Relaxed structures from a DFT study of a free-standing 0.57 nm diameter [100] nanowire of Mo2N (I41/amd); 9 atoms per repeat

They can include metastable forms, forms that only their symmetry keeps from distorting, and reference structures, such as a clean host or a free molecule. Many lattices were held, and may come from another functional.

A wire (6 Mo and 3 N atoms), relaxed in PBEsol:
9
Lattice="4.2553 0 0 0 15.6 0 0 -7.8 13.51" pbc="T F F"
N 0 2.625 4.869
Mo 0 4.597 5.048
Mo 2.128 2.815 5.122
Mo 2.128 4.666 6.629
N 0 5.623 6.716
Mo 0 2.714 6.909
Mo 2.128 2.74 8.361
Mo 0 4.668 8.404
N 2.128 4.654 8.736

A wire (6 Mo and 3 N atoms), relaxed in r2SCAN:
9
Lattice="4.2553 0 0 0 15.6 0 0 -7.8 13.51" pbc="T F F"
N 0 2.614 4.852
Mo 0 4.603 5.039
Mo 2.128 2.804 5.113
Mo 2.128 4.664 6.622
N 0 5.65 6.722
Mo 0 2.704 6.914
Mo 2.128 2.726 8.369
Mo 0 4.68 8.406
N 2.128 4.656 8.757

A wire (6 Mo and 3 N atoms, net moment 1 μB), relaxed in r2SCAN:
9
Lattice="4.2553 0 0 0 15.6 0 0 -7.8 13.51" pbc="T F F"
N 0 2.609 4.859
Mo 0 4.602 5.047
Mo 2.128 2.808 5.104
Mo 2.128 4.661 6.623
N 0 5.654 6.724
Mo 0 2.699 6.915
Mo 2.128 2.726 8.364
Mo 0 4.684 8.402
N 2.128 4.657 8.756
